Relaxed structures: Zn0.4375Cd0.5625Se/Zn0.375Mg0.625Se0.75Te0.25 on InP(001)

Each layer is strained to the substrate's lattice, and an alloy is one quasirandom cell.

Bulk Zn0.375Mg0.625Se0.75Te0.25, strained in its (001) plane (10 Mg, 12 Se, 4 Te and 6 Zn atoms), relaxed in r2SCAN+rVV10:
32
Lattice="8.3226 0 0 0 8.3226 0 0 0 12.0542" pbc="T T T"
Zn 4.265 8.291 0.725
Mg 4.216 4.164 0.805
Zn 8.198 8.29 0.884
Mg 0 4.165 1.04
Te 2.111 8.286 2.255
Se 6.197 8.309 2.321
Se 6.201 4.142 2.416
Se 2.161 4.223 2.37
Zn 6.218 2.061 3.735
Zn 6.23 6.226 3.721
Zn 2.104 6.202 3.816
Mg 2.083 2.185 3.892
Se 4.203 6.225 5.137
Se 8.292 6.217 5.124
Se 4.268 2.124 5.227
Se 8.2 2.133 5.217
Mg 4.28 8.311 6.598
Mg 8.157 8.314 6.607
Mg 4.213 4.214 6.72
Mg 8.27 4.214 6.767
Se 2.109 4.137 8.205
Te 2.073 8.302 8.169
Se 6.209 4.246 8.311
Se 6.203 8.257 8.271
Mg 6.129 2.079 9.708
Zn 6.157 6.266 9.743
Mg 2.196 2.139 9.821
Mg 2.2 6.131 9.811
Te 8.233 6.245 11.328
Se 4.261 6.266 11.333
Se 4.206 2.036 11.4
Te 8.285 2.054 11.391

A superlattice of the two layers (14 Cd, 13 Mg, 43 Se, 5 Te and 21 Zn atoms), relaxed in r2SCAN:
96
Lattice="8.3226 0 0 0 8.3226 0 0 0 35.87" pbc="T T T"
Zn 0.013 0.003 0.554
Zn 8.295 4.146 0.58
Cd 4.144 8.321 0.627
Cd 4.166 4.154 0.673
Se 6.37 8.302 2.021
Se 1.95 0.09 2.087
Se 1.932 4.051 2.113
Se 6.375 4.173 2.095
Zn 2.001 2.052 3.58
Cd 2.014 6.246 3.61
Cd 6.298 2.045 3.651
Cd 6.316 6.271 3.685
Se 4.02 2.07 5.005
Se 0.13 1.952 5.186
Se 4.146 6.235 5.17
Se 0.026 6.349 5.346
Zn 0.04 0.036 6.747
Cd 4.104 0.047 6.727
Cd 0.038 4.099 6.712
Cd 4.095 4.097 6.715
Se 6.35 0.117 8.161
Se 1.956 0 8.297
Se 6.241 4.042 8.259
Se 2.054 4.16 8.396
Zn 2.019 2.056 9.687
Zn 6.316 2.056 9.68
Zn 2.007 6.265 9.702
Cd 6.315 6.265 9.691
Se 4.163 2.049 10.911
Se 4.043 6.253 11.046
Se 0.011 2.077 11.153
Se 0.121 6.238 11.287
Zn 0.04 0.039 12.588
Cd 4.103 0.042 12.6
Zn 0.045 4.115 12.607
Cd 4.081 4.101 12.562
Se 6.346 0.014 13.972
Se 6.326 4.145 13.964
Se 1.962 0.126 14.134
Se 1.969 4.031 14.17
Cd 6.27 2.081 15.603
Cd 6.281 6.241 15.551
Cd 2.043 6.266 15.62
Zn 2.03 2.049 15.667
Se 4.071 2.035 17.091
Se 0.074 2.039 17.172
Se 4.194 6.284 17.165
Se 8.287 6.289 17.245
Zn 4.244 0.012 18.532
Zn 8.241 0.018 18.584
Mg 4.138 4.148 18.595
Mg 0.016 4.152 18.644
Se 6.232 0.022 20.034
Te 2.091 8.306 20.04
Se 6.229 4.138 20.076
Se 2.088 4.206 20.123
Zn 6.249 6.221 21.413
Zn 6.237 2.096 21.458
Zn 2.075 6.191 21.558
Mg 2.065 2.192 21.666
Se 4.211 6.204 22.839
Se 4.277 2.118 22.948
Se 8.274 6.201 22.877
Se 8.19 2.12 22.987
Mg 4.3 8.288 24.308
Mg 4.21 4.199 24.446
Mg 8.172 8.288 24.369
Mg 8.272 4.197 24.519
Te 2.106 0.013 25.907
Se 2.119 4.161 25.946
Se 6.199 4.233 26.046
Se 6.201 8.255 26.005
Mg 6.127 2.068 27.454
Mg 2.239 6.162 27.542
Zn 6.16 6.259 27.475
Mg 2.217 2.172 27.577
Te 8.252 6.255 29.032
Te 8.289 2.085 29.126
Se 4.281 6.269 29.088
Se 4.221 2.061 29.171
Zn 4.294 8.297 30.54
Mg 4.245 4.19 30.647
Zn 8.208 8.297 30.641
Mg 8.301 4.205 30.831
Te 2.107 8.271 32.03
Se 2.14 4.24 32.148
Se 6.24 8.308 32.131
Se 6.232 4.175 32.281
Zn 6.267 2.049 33.559
Mg 2.066 2.183 33.628
Zn 2.062 6.203 33.617
Zn 6.264 6.271 33.607
Se 4.24 2.086 34.923
Se 4.16 6.228 34.915
Se 0.008 6.231 35.046
Se 8.253 2.079 35.055
